Relaxed point defects in SrBi6P4O20 (P-1)

Each is one defect in a periodic cell, named by the atoms that it adds and removes. Nearby atoms may have rearranged, and its site needn't be the most stable one. Unless it was free, the lattice is the bulk crystal's, which may come from another functional.

Bi in place of one O atom (Bi19O59P12Sr3, charge -2, atomic moments summing to 0.7 μB), loosely relaxed in r2SCAN:
93
Lattice="-3.5701 -3.878 -8.6553 -7.5216 -3.164 8.6174 -9.8454 7.0768 -0.0111" pbc="T T T"
O -12.138 1.456 -7.159
O -3.566 -2.787 -6.412
P -9.378 -1.828 -6.412
O -9.86 -0.462 -5.892
Bi -5.833 -2.755 -5.705
O -8.164 -2.307 -5.59
O -9.74 2.298 -5.445
O -12.779 0.127 -5.068
Bi -15.649 0.717 -4.459
Bi -8.614 0.762 -4.378
Bi -11.73 2.313 -4.284
Bi -2.533 -1.877 -3.709
O -14.667 2.726 -3.742
O -7.618 2.79 -3.525
O -17.585 1.021 -3.181
O -9.568 -1.946 -3.119
O -10.502 0.838 -3.116
Bi -5.06 -0.876 -2.904
O -7.553 -3.317 -2.825
Bi -11.645 -1.163 -2.825
O -10.156 3.444 -2.525
O -14.007 -0.836 -2.403
O -9.929 -4.874 -2.251
O -7.531 -0.801 -2.305
P -11.376 -4.313 -2.163
P -8.322 -2.103 -2.236
P -15.073 -1.924 -2.227
P -14.34 2.721 -2.213
O -12.892 2.162 -2.111
O -5.822 2.049 -2.013
P -7.226 2.694 -2.028
P -10.679 4.792 -1.989
O -4.681 -2.975 -1.581
O -15.269 1.7 -1.522
O -7.197 4.113 -1.426
O -11.507 -3.025 -1.325
O -8.175 1.795 -1.235
O -18.292 -0.304 -0.9
O -11.45 -0.339 -0.868
Bi -17.59 1.828 -0.947
O -8.607 -2.367 -0.758
O -15.429 -1.97 -0.736
O -4.55 -0.302 -0.667
Bi -10.515 1.748 -0.729
Bi -3.597 1.67 -0.701
O -11.048 4.729 -0.507
Sr -13.932 0.12 -0.067
Sr -9.904 6.999 0.033
Sr -7.034 -0.036 0.077
O -9.823 -4.981 0.309
Bi -10.445 -1.763 0.689
Bi -17.257 -1.672 0.693
O -12.49 2.073 0.728
Bi -3.438 -1.661 0.768
O -2.474 0.334 0.771
O -16.381 0.375 0.788
O -9.489 0.353 0.799
O -5.467 2.132 0.752
O -12.758 -1.695 1.226
O -9.536 2.986 1.352
O -16.413 3.104 1.382
O -13.581 -4.053 1.544
O -5.64 -1.624 1.497
P -9.943 -4.987 1.824
O -8.026 -1.925 1.947
P -13.642 -2.613 2.068
P -6.662 -2.614 2.101
O -15.082 -2.055 2.057
P -9.551 4.33 2.112
O -10.943 5.004 2.143
P -12.84 2.036 2.214
O -10.259 -3.576 2.34
O -13.913 0.944 2.411
O -6.947 1.021 2.403
O -18.504 1.491 2.387
Bi -16.332 1.194 2.728
O -13.397 3.379 2.704
Bi -9.37 1.143 2.774
O -10.487 -0.872 3.045
O -3.4 -0.995 3.106
O -11.591 1.685 3.053
O -6.387 -2.792 3.617
O -13.186 -2.58 3.553
Bi -9.186 -2.273 4.241
Bi -5.31 -0.644 4.301
Bi -12.269 -0.563 4.421
O -8.186 -0.056 5.042
O -11.116 -2.074 5.456
O -12.726 2.33 5.575
Bi -14.939 2.778 5.777
O -10.959 0.611 5.942
O -17.138 2.746 6.445
O -8.707 -1.557 7.03

Bi in place of one Sr atom (Bi19O60P12Sr2, charge +1), loosely relaxed in r2SCAN:
93
Lattice="-3.5701 -3.878 -8.6553 -7.5216 -3.164 8.6174 -9.8454 7.0768 -0.0111" pbc="T T T"
O -12.217 1.513 -7.393
O -3.602 -2.969 -6.298
O -9.872 -0.49 -5.967
Bi -5.997 -2.757 -5.817
O -8.215 -2.359 -5.619
O -9.833 2.239 -5.501
O -12.662 0.465 -5.108
Bi -8.65 0.739 -4.426
Bi -15.644 0.754 -4.398
Bi -11.72 2.487 -4.223
O -7.667 2.79 -3.572
O -14.645 2.861 -3.616
O -17.559 0.977 -3.196
O -9.326 -1.536 -3.09
O -10.56 0.979 -3.142
O -2.338 -1.538 -3.022
Bi -11.558 -1.095 -2.857
O -7.635 -3.369 -2.776
Bi -4.601 -1.112 -2.786
O -10.464 3.749 -2.667
O -13.954 -0.964 -2.443
O -6.981 -0.965 -2.406
P -8.114 -2 -2.253
P -10.962 5.12 -2.201
O -9.95 -4.985 -2.122
P -11.378 -4.4 -2.099
O -5.855 2.015 -2.063
O -12.848 2.063 -2.093
P -14.261 2.698 -2.121
P -7.268 2.665 -2.08
O -11.415 -2.993 -1.48
O -4.425 -2.993 -1.429
O -15.23 1.729 -1.424
O -7.249 4.073 -1.45
O -8.23 1.735 -1.329
O -18.39 -0.315 -0.891
O -11.395 -0.336 -0.873
O -8.473 -2.077 -0.764
O -15.458 -1.996 -0.764
O -4.428 -0.338 -0.806
Bi -17.555 1.77 -0.799
Bi -3.68 1.774 -0.777
Bi -10.561 1.76 -0.731
O -11.297 5.126 -0.689
Sr -13.958 0.026 -0.032
Sr -7.013 -0.029 0.017
Bi -0.159 -0.009 0.085
O -9.659 -5.124 0.648
Bi -17.334 -1.716 0.659
Bi -10.393 -1.75 0.692
O -5.511 2.021 0.711
O -12.469 2.059 0.721
Bi -3.418 -1.774 0.798
O -2.438 0.309 0.845
O -16.521 0.372 0.797
O -9.56 0.354 0.84
O -12.698 -1.716 1.322
O -13.681 -4.061 1.417
O -5.709 -1.724 1.389
O -16.557 3.018 1.416
O -9.552 3.022 1.463
P -13.661 -2.66 2.061
P -6.693 -2.673 2.099
O -15.064 -2.001 2.051
O -8.091 -2.006 2.066
P -9.554 4.432 2.075
O -10.967 5.064 2.077
P -9.978 -5.091 2.155
P -12.828 2.014 2.211
P -5.859 1.997 2.207
O -13.974 0.999 2.384
O -6.997 0.979 2.402
O -10.453 -3.71 2.612
O -13.28 3.407 2.698
Bi -16.357 1.129 2.772
Bi -9.39 1.118 2.817
O -18.621 1.55 2.991
O -10.388 -0.958 3.119
O -3.397 -0.95 3.132
O -11.626 1.541 3.055
O -13.249 -2.802 3.551
O -6.311 -2.831 3.592
Bi -9.217 -2.455 4.198
Bi -12.297 -0.722 4.368
Bi -5.317 -0.716 4.378
O -8.29 -0.448 5.087
O -11.11 -2.206 5.496
O -12.734 2.39 5.555
Bi -14.967 2.789 5.791
O -11.094 0.507 5.93
O -17.369 3.023 6.281
P -11.533 1.909 6.398
O -8.708 -1.49 7.372

P in place of one O atom (Bi18O59P13Sr3, charge +1), loosely relaxed in r2SCAN:
93
Lattice="-3.5701 -3.878 -8.6553 -7.5216 -3.164 8.6174 -9.8454 7.0768 -0.0111" pbc="T T T"
O -12.216 1.485 -7.288
P -9.463 -1.713 -6.451
O -3.656 -2.924 -6.287
Bi -6.004 -2.826 -5.804
O -8.202 -2.265 -5.742
O -10.008 -0.504 -5.665
O -9.827 2.201 -5.488
O -12.73 0.392 -5.059
Bi -8.619 0.718 -4.382
Bi -15.648 0.838 -4.287
Bi -11.737 2.474 -4.286
O -14.625 2.947 -3.58
O -17.619 0.994 -3.188
O -2.313 -1.639 -3.079
O -9.268 -1.445 -3.055
O -10.528 0.995 -3.122
Bi -11.516 -1.06 -2.913
O -7.657 -3.358 -2.839
O -10.419 3.668 -2.796
Bi -4.363 -0.971 -2.583
O -13.961 -0.823 -2.534
O -6.921 -1 -2.294
P -11.44 -4.346 -2.156
P -8.079 -2.005 -2.237
P -10.935 5.007 -2.241
O -10.048 -5.02 -2.134
O -12.834 2.058 -2.09
P -14.236 2.713 -2.097
P -7.197 2.689 -2.087
O -5.761 2.089 -2.047
O -11.406 -2.932 -1.537
O -15.236 1.733 -1.457
O -8.156 1.721 -1.364
O -7.233 4.094 -1.448
O -14.215 4.047 -1.323
O -15.465 -1.937 -0.907
O -18.42 -0.327 -0.901
O -11.404 -0.316 -0.899
Bi -10.48 1.747 -0.858
O -8.481 -2.171 -0.761
O -11.285 4.883 -0.758
Bi -17.606 1.768 -0.724
Sr -13.964 0.046 -0.083
P -3.953 0.098 -0.047
Sr -7.066 -0.144 0.101
Bi -10.401 -1.761 0.644
O -9.636 -5.091 0.675
Bi -17.421 -1.766 0.655
O -12.576 2.249 0.745
O -2.482 0.125 0.773
O -16.546 0.349 0.797
O -9.522 0.336 0.77
O -5.617 2.611 0.766
Bi -13.134 4.7 0.864
O -13.643 -4.104 1.335
O -5.649 -1.964 1.342
O -12.745 -1.737 1.253
O -9.503 2.983 1.442
O -16.698 2.922 1.462
P -13.677 -2.699 2.009
O -15.103 -2.111 2
O -8.038 -1.955 2.029
P -6.71 -2.753 2.098
P -9.561 4.37 2.105
O -11.014 4.923 2.092
P -10 -5.106 2.167
O -6.959 1.051 2.25
P -12.864 1.977 2.244
O -13.972 0.93 2.344
O -10.39 -3.697 2.63
Bi -16.409 1.065 2.805
Bi -9.352 1.099 2.758
O -13.339 3.334 2.83
O -10.377 -0.965 3.019
O -18.663 1.442 2.999
O -11.617 1.484 2.97
O -3.416 -0.965 3.165
O -13.239 -2.856 3.479
O -6.344 -2.886 3.598
Bi -9.189 -2.426 4.158
Bi -12.285 -0.772 4.243
Bi -5.343 -0.72 4.371
O -15.102 -0.346 5.038
O -8.273 -0.347 5.003
O -11.042 -2.131 5.361
O -12.753 2.527 5.458
O -11.084 0.678 5.7
Bi -15.028 2.81 5.753
P -11.535 2.047 6.248
O -17.382 2.933 6.219
O -8.868 -1.341 7.273
Bi -11.145 -0.62 7.834
Sr -7.578 -3.161 8.562

P in place of one O atom (Bi18O59P13Sr3, charge +3), loosely relaxed in r2SCAN:
93
Lattice="-3.5701 -3.878 -8.6553 -7.5216 -3.164 8.6174 -9.8454 7.0768 -0.0111" pbc="T T T"
O -12.245 1.529 -7.309
O -5.978 -1.015 -6.996
P -9.408 -1.835 -6.307
O -3.688 -2.904 -6.237
O -9.948 -0.496 -5.786
O -8.173 -2.263 -5.492
O -9.84 2.223 -5.535
Bi -5.961 -2.858 -5.445
O -12.858 0.402 -5.125
Bi -8.646 0.76 -4.384
Bi -15.715 0.727 -4.346
Bi -11.761 2.493 -4.315
O -14.708 2.842 -3.579
O -17.591 0.983 -3.168
O -10.582 0.992 -3.171
O -2.452 -1.892 -3.026
O -9.272 -1.382 -3.024
O -10.317 3.658 -3.006
Bi -4.757 -1.409 -2.92
Bi -11.536 -1.027 -2.891
O -7.638 -3.312 -2.79
O -14.04 -0.791 -2.531
P -15.148 -1.822 -2.348
O -6.914 -0.967 -2.302
P -10.991 4.858 -2.302
P -8.104 -1.966 -2.214
O -10.074 -5.089 -2.068
P -11.42 -4.308 -2.068
O -12.863 2.077 -2.081
P -14.289 2.632 -2.095
P -7.222 2.757 -2.124
O -5.763 2.254 -1.986
O -11.234 -2.866 -1.531
O -8.17 1.731 -1.458
O -4.507 -3.033 -1.393
P -3.65 0.434 -1.427
O -15.252 1.692 -1.382
O -7.374 4.137 -1.449
O -11.411 -0.312 -0.871
O -15.538 -1.851 -0.848
O -18.478 -0.286 -0.843
Bi -10.456 1.784 -0.836
O -11.218 4.405 -0.832
O -8.454 -2.075 -0.728
Bi -17.624 1.807 -0.674
O -2.647 -0.32 -0.521
Sr -13.945 0.011 -0.024
Sr -6.996 0.042 0.08
Bi -10.374 -1.751 0.599
Bi -12.96 4.639 0.628
O -9.689 -5.018 0.714
Bi -17.528 -1.646 0.743
O -9.495 0.349 0.803
O -16.61 0.393 0.84
O -5.487 2.137 0.845
O -12.547 2.252 0.755
O -5.647 -1.794 1.214
O -12.689 -1.786 1.347
O -16.599 3.004 1.416
O -9.534 2.997 1.382
O -11.057 4.983 1.917
P -6.633 -2.645 2.005
O -8.028 -1.937 2.037
P -9.612 4.389 2.032
O -15.023 -2.219 2.084
P -10.039 -5.064 2.209
P -13.567 -2.716 2.191
P -12.881 1.98 2.254
O -13.984 0.931 2.35
O -6.93 0.962 2.465
O -10.417 -3.672 2.724
Bi -16.433 1.14 2.834
Bi -9.343 1.115 2.782
O -13.347 3.352 2.788
O -18.674 1.472 2.998
O -11.648 1.459 3.011
O -10.329 -0.943 3.231
O -3.398 -0.932 3.161
O -6.245 -2.775 3.513
O -13.144 -2.748 3.68
Bi -9.034 -2.435 4.106
Bi -5.354 -0.734 4.408
Bi -12.222 -0.634 4.393
O -15.033 -0.297 4.978
O -8.273 -0.354 5.095
O -12.809 2.387 5.453
O -10.804 -2.255 5.698
Bi -15.095 2.825 5.83
O -11.041 0.647 5.942
O -17.548 2.895 6.283
O -8.87 -1.134 7.482
Bi -11.186 -0.326 8.245
Sr -7.613 -3.082 8.541

P in place of one O atom (Bi18O59P13Sr3, charge +5), loosely relaxed in r2SCAN:
93
Lattice="-3.5701 -3.878 -8.6553 -7.5216 -3.164 8.6174 -9.8454 7.0768 -0.0111" pbc="T T T"
O -12.25 1.459 -7.428
O -9.561 -0.596 -6.526
O -3.665 -2.971 -6.304
Bi -5.921 -2.775 -5.694
O -8.187 -2.455 -5.555
O -9.939 2.143 -5.612
O -12.586 0.381 -5.155
Bi -8.623 0.766 -4.548
Bi -11.763 2.489 -4.287
Bi -15.654 0.764 -4.25
O -7.675 2.669 -3.632
O -4.744 -3.656 -3.507
O -17.603 0.929 -3.253
O -9.285 -1.452 -3.152
O -10.539 1.031 -3.156
O -2.394 -1.57 -3.079
Bi -11.523 -1.015 -2.975
O -7.713 -3.424 -2.899
Bi -4.6 -1.276 -2.841
O -10.524 3.691 -2.723
O -13.942 -0.749 -2.55
P -14.996 -1.844 -2.392
O -6.9 -1.117 -2.366
P -11.39 -4.318 -2.292
P -8.135 -2.059 -2.332
O -5.713 2.267 -2.154
P -11.02 5.067 -2.24
O -10.028 -5.007 -2.131
O -12.914 2.227 -2.056
P -7.21 2.651 -2.137
P -14.279 2.91 -2.074
O -11.487 -2.937 -1.597
O -15.319 1.927 -1.556
O -7.389 4.054 -1.526
O -8.071 1.619 -1.361
O -4.004 0.285 -1.271
O -4.444 -2.809 -1.236
O -18.523 -0.29 -0.955
O -11.378 -0.314 -0.955
O -8.556 -2.198 -0.858
O -15.24 -2.055 -0.869
Bi -10.37 1.74 -0.893
Bi -17.704 1.816 -0.778
O -11.375 5.044 -0.741
Sr -14 0.197 -0.114
Sr -7.195 -0.305 0.075
P -3.999 0.093 0.279
Bi -10.509 -1.795 0.51
Bi -17.555 -1.691 0.585
O -9.695 -5.007 0.689
O -16.602 0.369 0.697
O -5.093 1.367 0.653
O -9.561 0.23 0.812
O -2.631 0.709 0.766
O -12.613 2.256 0.815
Bi -13.031 4.646 0.891
O -12.676 -1.457 1.341
O -13.634 -3.809 1.374
O -16.602 2.914 1.374
O -9.456 2.917 1.405
O -5.678 -1.888 1.545
P -9.514 4.319 2.036
P -6.721 -2.824 2.132
P -13.625 -2.431 2.069
O -8.12 -2.096 2.054
O -15.021 -1.776 2.079
P -5.715 1.808 2.119
O -10.981 4.839 2.082
P -10.037 -5.103 2.18
O -6.938 0.926 2.258
P -12.842 2.015 2.32
O -13.916 0.945 2.514
O -10.472 -3.738 2.738
Bi -16.462 1.038 2.714
Bi -9.334 1.042 2.782
O -13.299 3.367 2.938
O -18.671 1.456 2.983
O -11.57 1.532 3.029
O -3.233 -0.908 3.153
O -10.458 -0.984 3.311
O -6.522 -3.059 3.65
O -13.192 -2.611 3.553
Bi -9.076 -2.486 4.04
Bi -12.443 -0.438 4.16
Bi -5.304 -0.77 4.293
O -8.067 -0.315 4.846
O -12.701 2.425 5.524
O -10.889 0.664 5.734
Bi -15.117 2.78 5.731
O -17.432 2.954 6.18
O -8.918 -1.334 7.015
Bi -10.832 -0.404 7.827
Sr -7.597 -3.095 8.503

P in place of one O atom (Bi18O59P13Sr3, charge -1), loosely relaxed in r2SCAN:
93
Lattice="-3.5701 -3.878 -8.6553 -7.5216 -3.164 8.6174 -9.8454 7.0768 -0.0111" pbc="T T T"
O -12.112 1.497 -7.245
O -6.036 -0.887 -7.017
P -9.421 -1.801 -6.437
O -3.534 -2.927 -6.17
O -9.913 -0.495 -5.778
Bi -5.94 -2.854 -5.719
O -8.222 -2.386 -5.661
O -9.814 2.239 -5.489
O -12.638 0.36 -5.04
Bi -15.651 0.668 -4.43
Bi -8.646 0.744 -4.357
Bi -11.715 2.481 -4.274
O -14.628 2.702 -3.678
O -17.575 0.952 -3.184
O -9.399 -1.614 -3.148
O -2.284 -1.538 -3.119
Bi -4.558 -1.125 -3.059
O -10.553 0.978 -3.128
Bi -11.579 -1.077 -2.865
O -7.665 -3.408 -2.815
O -10.474 3.698 -2.763
O -7.065 -0.983 -2.552
O -14.01 -0.876 -2.471
P -8.156 -2.028 -2.325
P -10.952 5.076 -2.26
P -14.264 2.643 -2.17
O -9.962 -4.96 -2.124
P -11.385 -4.359 -2.15
O -12.843 2.017 -2.098
O -5.821 2.26 -2.138
P -7.284 2.742 -2.112
O -4.446 -3.027 -1.572
O -11.457 -2.975 -1.475
O -15.235 1.704 -1.433
O -8.188 1.717 -1.405
O -7.39 4.116 -1.413
O -18.375 -0.329 -0.891
O -11.434 -0.312 -0.867
O -8.505 -2.084 -0.832
O -15.427 -2.001 -0.786
P -4.505 -0.15 -0.796
Bi -17.574 1.758 -0.802
Bi -10.605 1.785 -0.77
O -11.298 4.98 -0.77
Sr -13.964 0.033 -0.049
Sr -9.876 7.046 0.032
Sr -7.22 -0.107 0.068
O -9.619 -5.076 0.696
Bi -17.335 -1.764 0.679
Bi -3.323 -1.811 0.732
O -12.494 2.092 0.721
Bi -10.418 -1.73 0.753
O -16.51 0.345 0.793
O -9.608 0.395 0.812
O -5.487 2.382 0.768
O -2.403 0.368 0.953
O -12.712 -1.693 1.351
O -16.53 2.985 1.391
O -9.479 3.023 1.443
O -5.686 -1.759 1.458
O -15.093 -2.045 2.025
O -8.084 -2.029 1.985
P -6.693 -2.711 2.09
P -13.664 -2.614 2.134
P -9.486 4.398 2.132
O -10.894 5.025 2.141
P -9.939 -5.068 2.195
P -12.838 1.994 2.215
O -6.991 1.037 2.28
O -13.907 0.893 2.361
O -10.401 -3.665 2.636
Bi -16.336 1.116 2.774
Bi -9.368 1.14 2.809
O -13.396 3.305 2.782
O -10.34 -0.908 3.021
O -18.554 1.583 3.011
O -11.582 1.616 3.028
O -3.388 -0.997 3.182
O -6.388 -2.894 3.599
O -13.32 -2.636 3.639
Bi -9.209 -2.419 4.19
Bi -5.31 -0.752 4.332
Bi -12.293 -0.636 4.393
O -15.236 -0.276 5.02
O -8.212 -0.337 5.014
O -11.105 -2.198 5.248
O -12.766 2.289 5.55
Bi -15.017 2.785 5.775
O -10.971 0.571 5.878
O -17.342 2.951 6.228
P -11.52 1.924 6.372
O -8.751 -1.473 7.218
Bi -10.936 -1.023 8.067

P in place of one O atom (Bi18O59P13Sr3, charge -3), loosely relaxed in r2SCAN:
93
Lattice="-3.5701 -3.878 -8.6553 -7.5216 -3.164 8.6174 -9.8454 7.0768 -0.0111" pbc="T T T"
O -12.126 1.455 -7.208
O -5.992 -0.914 -6.988
P -9.385 -1.83 -6.402
O -3.494 -2.878 -6.281
O -9.906 -0.482 -5.848
Bi -5.728 -2.73 -5.569
O -8.193 -2.334 -5.576
O -9.751 2.298 -5.497
O -12.736 0.245 -5.037
Bi -8.687 0.775 -4.371
Bi -11.765 2.604 -4.221
O -14.679 2.696 -3.767
O -7.657 2.84 -3.558
P -2.532 -1.826 -3.475
O -17.594 0.983 -3.186
O -9.547 -1.831 -3.13
O -10.555 0.923 -3.11
Bi -4.964 -1.003 -2.986
Bi -11.636 -1.077 -2.854
O -7.603 -3.345 -2.846
O -10.264 3.55 -2.695
O -14.022 -0.806 -2.428
O -7.397 -0.843 -2.409
P -8.29 -2.074 -2.282
O -9.912 -4.876 -2.189
P -11.368 -4.326 -2.182
P -15.07 -1.916 -2.247
P -14.373 2.723 -2.233
P -10.825 4.901 -2.152
O -5.845 2.092 -2.051
O -12.901 2.233 -2.123
P -7.253 2.709 -2.069
O -4.786 -2.974 -1.632
O -15.258 1.687 -1.519
O -11.5 -2.995 -1.415
O -7.27 4.111 -1.424
O -8.206 1.774 -1.31
O -18.343 -0.316 -0.897
O -11.442 -0.315 -0.865
Bi -17.597 1.807 -0.944
O -8.576 -2.259 -0.79
O -15.431 -1.956 -0.759
Bi -10.53 1.762 -0.74
O -11.136 4.782 -0.665
Bi -3.547 1.619 -0.638
O -4.619 -0.242 -0.496
Sr -13.943 0.072 -0.068
Sr -7.011 -0.042 0.011
Sr -9.858 7.001 0.011
O -9.709 -5.014 0.509
O -2.351 0.272 0.597
Bi -10.411 -1.764 0.731
Bi -17.278 -1.713 0.722
Bi -3.436 -1.604 0.734
O -12.47 2.028 0.711
O -9.509 0.349 0.788
O -16.425 0.361 0.773
O -5.471 2.219 0.773
O -12.738 -1.72 1.245
O -16.463 3.05 1.359
O -9.481 2.977 1.408
O -5.711 -1.669 1.48
P -9.903 -5.021 2.022
O -15.077 -2.098 2.041
O -8.092 -2.007 1.958
P -6.708 -2.665 2.082
P -13.627 -2.624 2.106
P -9.512 4.342 2.135
O -10.928 4.971 2.11
P -12.815 1.971 2.199
O -13.866 0.853 2.378
O -6.955 1.003 2.358
O -10.322 -3.616 2.487
Bi -16.28 1.154 2.725
O -18.471 1.549 2.687
O -13.415 3.283 2.71
Bi -9.339 1.086 2.792
O -10.421 -0.924 3.05
O -11.56 1.649 3.035
O -3.469 -1.096 3.091
O -6.403 -2.856 3.593
O -13.211 -2.538 3.597
Bi -12.093 4.546 4.134
Bi -9.252 -2.475 4.28
Bi -5.308 -0.689 4.26
Bi -12.231 -0.583 4.45
O -8.158 -0.208 4.99
O -11.059 -2.067 5.462
O -12.744 2.299 5.561
Bi -14.962 2.784 5.773
O -10.916 0.64 5.921
O -17.266 2.838 6.298
O -8.689 -1.534 7.08

P in place of one O atom (Bi18O59P13Sr3, charge +2, atomic moments summing to 0.7 μB), loosely relaxed in r2SCAN:
93
Lattice="-3.5701 -3.878 -8.6553 -7.5216 -3.164 8.6174 -9.8454 7.0768 -0.0111" pbc="T T T"
O -12.246 1.536 -7.319
P -9.414 -1.843 -6.329
O -3.571 -2.921 -6.215
Bi -6.012 -2.933 -5.908
O -9.945 -0.503 -5.793
O -8.182 -2.285 -5.516
O -9.86 2.216 -5.53
O -12.864 0.441 -5.119
Bi -8.667 0.759 -4.372
Bi -15.731 0.75 -4.337
Bi -11.764 2.508 -4.309
O -14.678 2.828 -3.538
Bi -4.823 -1.526 -3.204
O -10.609 0.975 -3.165
O -2.428 -1.954 -3.084
O -17.602 0.974 -3.092
O -9.289 -1.414 -3.043
O -10.283 3.629 -2.985
Bi -11.545 -1.049 -2.853
O -7.758 -3.394 -2.621
O -14.042 -0.794 -2.505
O -6.894 -1.048 -2.397
P -15.152 -1.823 -2.32
P -10.989 4.835 -2.318
P -8.129 -1.97 -2.199
P -14.263 2.631 -2.061
P -7.237 2.753 -2.146
O -10.134 -5.171 -1.999
P -11.43 -4.325 -2.024
O -12.836 2.068 -2.042
O -5.776 2.263 -2.012
O -11.208 -2.891 -1.486
P -3.792 0.324 -1.532
O -8.175 1.709 -1.493
O -7.403 4.12 -1.45
O -4.478 -3.015 -1.407
O -15.227 1.701 -1.331
O -15.535 -1.857 -0.823
O -18.486 -0.308 -0.817
O -11.408 -0.314 -0.846
Bi -10.484 1.787 -0.836
O -11.225 4.377 -0.845
O -8.459 -1.903 -0.708
O -2.715 -0.414 -0.676
Bi -17.61 1.782 -0.691
Sr -13.948 0.012 0.003
Sr -6.944 0.064 0.016
Bi -13.001 4.654 0.539
O -9.651 -4.956 0.726
Bi -17.512 -1.667 0.748
Bi -10.334 -1.712 0.671
O -16.583 0.363 0.846
O -9.486 0.375 0.828
O -5.49 2.142 0.831
O -12.534 2.253 0.752
O -5.661 -1.77 1.218
O -16.518 2.996 1.424
O -9.566 3.024 1.401
O -12.649 -1.634 1.489
O -13.479 -4.017 1.574
O -11.064 5.036 1.92
P -6.612 -2.654 2.02
P -9.629 4.425 2.039
O -15.011 -2.095 2.142
O -8.032 -1.997 2.054
P -9.977 -5.042 2.224
P -13.564 -2.614 2.229
P -12.861 1.999 2.257
O -13.964 0.949 2.354
O -6.944 0.96 2.436
O -10.413 -3.667 2.762
Bi -16.383 1.126 2.831
Bi -9.333 1.153 2.797
O -13.333 3.358 2.797
O -18.59 1.549 3.01
O -11.627 1.473 3.008
O -10.288 -0.932 3.23
O -3.485 -0.978 3.273
O -6.223 -2.768 3.527
O -13.158 -2.737 3.726
Bi -9.026 -2.437 4.138
Bi -5.339 -0.725 4.433
Bi -12.202 -0.645 4.397
O -15.053 -0.296 4.959
O -8.288 -0.354 5.145
O -12.814 2.372 5.479
O -10.867 -2.244 5.631
Bi -15.094 2.825 5.845
O -11.03 0.649 5.96
O -17.556 2.879 6.291
O -8.911 -1.129 7.521
Bi -11.145 -0.406 8.161
Sr -7.616 -3.074 8.549

P in place of one O atom (Bi18O59P13Sr3, charge +4, atomic moments summing to 0.7 μB), loosely relaxed in r2SCAN:
93
Lattice="-3.5701 -3.878 -8.6553 -7.5216 -3.164 8.6174 -9.8454 7.0768 -0.0111" pbc="T T T"
O -12.26 1.474 -7.432
O -9.543 -0.63 -6.573
O -3.653 -2.967 -6.275
Bi -5.891 -2.825 -5.585
O -9.951 2.137 -5.628
O -8.169 -2.422 -5.492
O -12.688 0.404 -5.172
Bi -8.64 0.765 -4.533
Bi -15.63 0.772 -4.295
Bi -11.775 2.506 -4.284
O -7.683 2.633 -3.614
O -14.637 3.123 -3.628
O -17.564 0.96 -3.219
O -10.549 1.037 -3.172
O -2.397 -1.549 -3.122
O -9.29 -1.437 -3.134
O -7.662 -3.365 -2.886
Bi -11.53 -1.008 -2.937
Bi -4.553 -1.003 -2.92
O -10.508 3.731 -2.786
O -13.956 -0.757 -2.533
P -15.009 -1.855 -2.378
O -6.907 -1.017 -2.4
P -11.404 -4.302 -2.271
P -8.107 -2.002 -2.323
P -11.02 5.091 -2.283
O -10.027 -4.976 -2.145
O -12.894 2.269 -2.058
P -7.254 2.656 -2.111
P -14.293 2.901 -2.128
O -5.775 2.23 -2.042
O -11.476 -2.915 -1.599
O -15.282 1.951 -1.455
O -7.423 4.077 -1.541
O -4.464 -2.757 -1.428
O -8.14 1.659 -1.322
O -3.981 0.219 -1.174
O -15.241 -2.083 -0.853
O -18.512 -0.274 -0.946
O -11.4 -0.295 -0.93
Bi -10.422 1.759 -0.855
O -8.51 -2.142 -0.848
Bi -17.661 1.821 -0.753
O -11.387 5.035 -0.786
Sr -14.001 0.189 -0.096
Sr -7.182 -0.241 0.062
P -3.907 0.035 0.381
Bi -17.54 -1.672 0.615
Bi -10.487 -1.742 0.593
O -9.695 -5.014 0.692
O -16.598 0.374 0.713
O -5.055 1.255 0.727
O -9.556 0.303 0.791
O -2.573 0.714 0.819
O -12.518 2.148 0.831
Bi -13.068 4.528 0.778
O -13.703 -3.8 1.289
O -5.669 -1.897 1.429
O -12.683 -1.485 1.363
O -16.562 2.896 1.386
O -9.528 2.954 1.381
P -13.691 -2.446 2.021
O -8.091 -2.11 2.014
O -15.065 -1.758 2.032
P -9.572 4.359 2.008
O -11.031 4.909 2.003
P -6.685 -2.811 2.09
P -10.031 -5.093 2.186
P -5.692 1.778 2.158
O -6.922 0.909 2.316
P -12.846 1.944 2.337
O -13.993 0.955 2.447
O -10.485 -3.723 2.725
Bi -16.425 1.037 2.734
Bi -9.377 1.088 2.783
O -13.274 3.335 2.895
O -18.659 1.494 2.988
O -10.351 -0.98 3.087
O -11.615 1.437 3.091
O -3.267 -0.904 3.178
O -13.315 -2.735 3.501
O -6.446 -2.991 3.61
Bi -9.056 -2.461 4.018
Bi -12.263 -0.762 4.311
Bi -5.288 -0.749 4.352
O -8.139 -0.329 4.872
O -12.721 2.43 5.569
O -10.884 0.662 5.747
Bi -15.08 2.802 5.739
O -17.444 2.992 6.169
O -8.899 -1.312 7.089
Bi -10.873 -0.438 7.839
Sr -7.606 -3.096 8.521
